Relaxed structures: Pm-3m PdCu3(100) on R-3m NaN3(01-12)

3 cells of PdCu3(100) on 2 of NaN3(01-12), with [010] along [2-1-10]; the film is strained by −0.3% and −3.1% in the plane and +2.2% along its normal. The learned potential PET-MAD placed the film on the substrate, for up to three pairs of terminations. DFT then relaxed up to 6 Å on each side of the interface, with the rest of the substrate held and the rest of the film rigid, and the same atoms of each slab alone.

The interface (36 Cu, 42 N, 14 Na and 12 Pd atoms), relaxed in r2SCAN+rVV10:
104
Lattice="3.5514 0 0 0 10.9642 0 0 0 48" pbc="T T F"
N 1.761 2.361 7.428
N 1.761 7.843 7.428
N 1.766 1.232 7.72
N 1.766 6.714 7.72
Na 3.541 3.949 7.763
Na 3.541 9.431 7.763
N 1.77 0.092 8.016
N 1.77 5.574 8.016
N 3.541 3.57 10.203
N 3.541 9.052 10.203
Na 1.772 5.209 10.539
Na 1.772 10.691 10.539
N 3.547 2.465 10.587
N 3.547 7.947 10.587
N 0.003 1.359 10.975
N 0.003 6.841 10.975
N 1.776 4.715 12.979
N 1.776 10.197 12.979
Na 0 0.881 13.42
N 1.776 3.622 13.42
Na 0 6.363 13.42
N 1.776 9.104 13.42
N 1.776 2.528 13.861
N 1.776 8.01 13.861
N 0 0.383 15.832
N 0 5.865 15.832
Na 1.776 2.031 16.273
N 0 4.772 16.273
Na 1.776 7.513 16.273
N 0 10.254 16.273
N 0 3.679 16.714
N 0 9.161 16.714
N 1.776 1.534 18.684
N 1.776 7.016 18.684
N 1.776 0.44 19.125
Na 0 3.181 19.125
N 1.776 5.922 19.125
Na 0 8.664 19.125
N 1.776 4.829 19.566
N 1.776 10.311 19.566
N 0.16 2.67 21.542
N 3.389 8.155 21.548
N 3.528 1.606 22
Na 1.928 4.343 21.985
N 0.019 7.088 21.999
Na 1.62 9.828 21.992
N 0.199 6.018 22.448
N 3.348 0.54 22.458
N 2.02 3.78 24.361
N 1.521 9.276 24.377
N 1.654 2.766 24.826
N 1.895 8.255 24.821
Na 3.289 0.005 24.871
Na 0.244 5.478 24.86
N 1.295 1.773 25.35
N 2.266 7.26 25.332
Cu 0.976 1.751 27.444
Cu 2.696 7.237 27.437
Cu 2.764 3.641 27.648
Cu 0.936 9.156 27.603
Cu 0.968 5.375 27.651
Cu 2.727 10.885 27.691
Cu 0.95 7.258 29.349
Pd 2.749 1.781 29.388
Cu 0.972 3.589 29.435
Pd 2.742 5.462 29.431
Pd 2.728 9.039 29.409
Cu 0.96 10.917 29.45
Cu 0.969 1.773 31.284
Cu 2.743 3.603 31.293
Cu 0.968 5.429 31.296
Cu 2.736 7.256 31.294
Cu 0.961 9.077 31.288
Cu 2.738 10.903 31.288
Pd 2.741 1.772 33.159
Cu 0.965 3.599 33.159
Pd 2.741 5.426 33.159
Cu 0.965 7.254 33.159
Pd 2.741 9.081 33.159
Cu 0.965 10.909 33.159
Cu 0.965 1.772 35.033
Cu 2.741 3.599 35.033
Cu 0.965 5.426 35.033
Cu 2.741 7.254 35.033
Cu 0.965 9.081 35.033
Cu 2.741 10.909 35.033
Pd 2.742 1.771 36.879
Cu 0.964 3.598 36.872
Pd 2.742 5.425 36.879
Cu 0.964 7.253 36.872
Pd 2.742 9.08 36.879
Cu 0.964 10.908 36.872
Cu 0.964 1.769 38.743
Cu 2.741 3.597 38.735
Cu 0.964 5.424 38.743
Cu 2.741 7.252 38.735
Cu 0.964 9.078 38.743
Cu 2.741 10.906 38.735
Cu 0.964 3.596 40.461
Cu 0.964 7.251 40.461
Cu 0.964 10.906 40.461
Pd 2.738 1.769 40.625
Pd 2.738 5.424 40.625
Pd 2.738 9.079 40.625

The slab of R-3m NaN3(01-12) alone (42 N and 14 Na atoms), relaxed in r2SCAN+rVV10:
56
Lattice="3.5514 0 0 0 10.9642 0 0 0 30.72" pbc="T T F"
N 1.761 2.361 6.51
N 1.761 7.843 6.51
N 1.766 1.232 6.802
Na 3.541 3.949 6.845
N 1.766 6.714 6.802
Na 3.541 9.431 6.845
N 1.77 0.092 7.097
N 1.77 5.574 7.097
N 3.541 3.57 9.285
N 3.541 9.052 9.285
Na 1.772 5.209 9.62
Na 1.772 10.691 9.62
N 3.547 2.465 9.669
N 3.547 7.947 9.669
N 0.003 1.359 10.056
N 0.003 6.841 10.056
N 1.776 4.715 12.061
N 1.776 10.197 12.061
Na 0 0.881 12.502
N 1.776 3.622 12.502
Na 0 6.363 12.502
N 1.776 9.104 12.502
N 1.776 2.528 12.943
N 1.776 8.01 12.943
N 0 0.383 14.913
N 0 5.865 14.913
Na 1.776 2.031 15.354
N 0 4.772 15.354
Na 1.776 7.513 15.354
N 0 10.254 15.354
N 0 3.679 15.795
N 0 9.161 15.795
N 1.776 1.534 17.766
N 1.776 7.016 17.766
N 1.776 0.44 18.207
Na 0 3.181 18.207
N 1.776 5.922 18.207
Na 0 8.664 18.207
N 1.776 4.829 18.648
N 1.776 10.311 18.648
N 0 2.708 20.661
N 0 8.19 20.661
N 0.004 1.598 21.043
N 0.004 7.08 21.043
Na 1.78 4.339 21.082
Na 1.78 9.821 21.082
N 0.007 0.491 21.426
N 0.007 5.973 21.426
N 1.785 3.987 23.611
N 1.785 9.469 23.611
Na 0.012 0.126 23.85
Na 0.012 5.608 23.85
N 1.788 2.843 23.898
N 1.788 8.325 23.898
N 1.79 1.712 24.185
N 1.79 7.194 24.185

The strained slab of Pm-3m PdCu3(100) alone (36 Cu and 12 Pd atoms), relaxed in r2SCAN+rVV10:
48
Lattice="3.5514 0 0 0 10.9642 0 0 0 26.88" pbc="T T F"
Cu 0.961 1.759 6.903
Cu 2.736 3.587 6.925
Cu 0.961 5.414 6.903
Cu 2.736 7.242 6.925
Cu 0.961 9.069 6.903
Cu 2.736 10.896 6.925
Pd 2.736 1.76 8.73
Cu 0.961 3.587 8.736
Pd 2.736 5.415 8.73
Cu 0.961 7.242 8.736
Pd 2.736 9.069 8.73
Cu 0.961 10.897 8.736
Cu 0.961 1.76 10.607
Cu 2.737 3.587 10.609
Cu 0.961 5.415 10.607
Cu 2.737 7.242 10.609
Cu 0.961 9.069 10.607
Cu 2.737 10.897 10.609
Pd 2.738 1.76 12.474
Cu 0.962 3.588 12.474
Pd 2.738 5.415 12.474
Cu 0.962 7.242 12.474
Pd 2.738 9.07 12.474
Cu 0.962 10.897 12.474
Cu 0.962 1.76 14.348
Cu 2.738 3.588 14.348
Cu 0.962 5.415 14.348
Cu 2.738 7.242 14.348
Cu 0.962 9.07 14.348
Cu 2.738 10.897 14.348
Pd 2.739 1.759 16.194
Cu 0.961 3.587 16.187
Pd 2.739 5.414 16.194
Cu 0.961 7.242 16.187
Pd 2.739 9.069 16.194
Cu 0.961 10.896 16.187
Cu 2.738 3.586 18.05
Cu 2.738 7.24 18.05
Cu 2.738 10.895 18.05
Cu 0.961 1.758 18.058
Cu 0.961 5.412 18.058
Cu 0.961 9.067 18.058
Cu 0.961 3.585 19.776
Cu 0.961 7.24 19.776
Cu 0.961 10.894 19.776
Pd 2.735 1.758 19.94
Pd 2.735 5.413 19.94
Pd 2.735 9.067 19.94

The interface (36 Cu, 42 N, 14 Na and 12 Pd atoms), relaxed in r2SCAN+rVV10:
104
Lattice="3.5514 0 0 0 10.9642 0 0 0 48" pbc="T T F"
N 1.761 2.361 7.432
N 1.761 7.843 7.432
N 1.766 1.232 7.725
N 1.766 6.714 7.725
Na 3.541 3.949 7.767
Na 3.541 9.431 7.767
N 1.77 0.092 8.02
N 1.77 5.574 8.02
N 3.541 3.57 10.208
N 3.541 9.052 10.208
Na 1.772 5.209 10.543
Na 1.772 10.691 10.543
N 3.547 2.465 10.591
N 3.547 7.947 10.591
N 0.003 1.359 10.979
N 0.003 6.841 10.979
N 1.776 4.715 12.984
N 1.776 10.197 12.984
Na 0 0.881 13.425
N 1.776 3.622 13.425
Na 0 6.363 13.425
N 1.776 9.104 13.425
N 1.776 2.528 13.865
N 1.776 8.01 13.865
N 0 0.383 15.836
N 0 5.865 15.836
Na 1.776 2.031 16.277
N 0 4.772 16.277
Na 1.776 7.513 16.277
N 0 10.254 16.277
N 0 3.679 16.718
N 0 9.161 16.718
N 1.776 1.534 18.688
N 1.776 7.016 18.688
N 1.776 0.44 19.129
Na 0 3.181 19.129
N 1.776 5.922 19.129
Na 0 8.664 19.129
N 1.776 4.829 19.57
N 1.776 10.311 19.57
N 3.548 2.651 21.538
N 0.003 8.277 21.7
Na 1.773 4.362 21.902
N 0 1.598 22.05
N 0 7.131 21.968
Na 1.778 9.88 22.062
N 3.549 5.994 22.236
N 0.003 0.54 22.565
N 1.772 3.992 24.237
N 1.776 2.945 24.76
Na 3.549 5.604 24.756
N 1.773 7.209 24.797
N 1.775 8.368 24.913
Na 0.002 0.231 25.013
N 1.778 9.54 25.096
N 1.779 1.912 25.327
Pd 1.777 6.039 27.542
Pd 1.777 9.722 27.533
Pd 1.777 2.341 27.561
Cu 0.001 4.21 27.718
Cu 0.001 7.868 27.751
Cu 0.001 0.548 27.879
Cu 0.001 6.035 29.45
Cu 1.777 0.548 29.536
Cu 0.001 2.415 29.486
Cu 1.777 4.209 29.452
Cu 1.777 7.872 29.468
Cu 0.001 9.668 29.48
Cu 0.001 4.224 31.35
Pd 1.777 6.039 31.345
Cu 0.001 7.858 31.349
Cu 0.001 0.559 31.37
Pd 1.777 2.398 31.355
Pd 1.777 9.684 31.365
Cu 1.777 0.559 33.221
Cu 0.001 2.387 33.221
Cu 1.777 4.214 33.221
Cu 0.001 6.042 33.221
Cu 1.777 7.869 33.221
Cu 0.001 9.696 33.221
Cu 0.001 0.559 35.095
Pd 1.777 2.387 35.095
Cu 0.001 4.214 35.095
Pd 1.777 6.042 35.095
Cu 0.001 7.869 35.095
Pd 1.777 9.696 35.095
Cu 1.769 0.558 36.938
Cu 3.55 2.385 36.94
Cu 1.769 4.213 36.938
Cu 3.55 6.039 36.94
Cu 1.769 7.868 36.938
Cu 3.55 9.694 36.94
Cu 3.549 0.558 38.797
Pd 1.773 2.385 38.807
Cu 3.549 4.213 38.797
Pd 1.773 6.04 38.807
Cu 3.549 7.868 38.797
Pd 1.773 9.695 38.807
Cu 1.772 0.558 40.609
Cu 3.549 2.383 40.629
Cu 1.772 4.212 40.609
Cu 3.549 6.038 40.629
Cu 1.772 7.867 40.609
Cu 3.549 9.693 40.629

The strained slab of Pm-3m PdCu3(100) alone (36 Cu and 12 Pd atoms), relaxed in r2SCAN+rVV10:
48
Lattice="3.5514 0 0 0 10.9642 0 0 0 26.88" pbc="T T F"
Pd 1.776 2.421 6.915
Pd 1.776 6.075 6.915
Pd 1.776 9.73 6.915
Cu 0 0.593 7.064
Cu 0 4.248 7.063
Cu 0 7.903 7.063
Cu 1.776 0.594 8.8
Cu 0.001 2.421 8.79
Cu 1.776 4.248 8.799
Cu 0.001 6.075 8.79
Cu 1.776 7.903 8.799
Cu 0.001 9.73 8.791
Cu 0.001 0.594 10.67
Pd 1.777 2.421 10.677
Cu 0.001 4.248 10.671
Pd 1.777 6.076 10.677
Cu 0.001 7.903 10.671
Pd 1.777 9.73 10.677
Cu 1.777 0.594 12.535
Cu 0.002 2.421 12.535
Cu 1.777 4.248 12.535
Cu 0.002 6.076 12.535
Cu 1.777 7.903 12.535
Cu 0.002 9.731 12.535
Cu 0.002 0.594 14.408
Pd 1.777 2.421 14.408
Cu 0.002 4.248 14.408
Pd 1.777 6.076 14.408
Cu 0.002 7.903 14.408
Pd 1.777 9.731 14.408
Cu 1.77 0.593 16.252
Cu 3.55 2.419 16.253
Cu 1.77 4.248 16.252
Cu 3.55 6.074 16.253
Cu 1.77 7.902 16.252
Cu 3.55 9.728 16.253
Cu 3.549 0.593 18.11
Pd 1.774 2.42 18.121
Cu 3.549 4.247 18.11
Pd 1.774 6.074 18.121
Cu 3.549 7.902 18.11
Pd 1.774 9.729 18.121
Cu 1.773 0.592 19.923
Cu 3.549 2.418 19.942
Cu 1.773 4.247 19.923
Cu 3.549 6.072 19.942
Cu 1.773 7.901 19.923
Cu 3.549 9.727 19.942
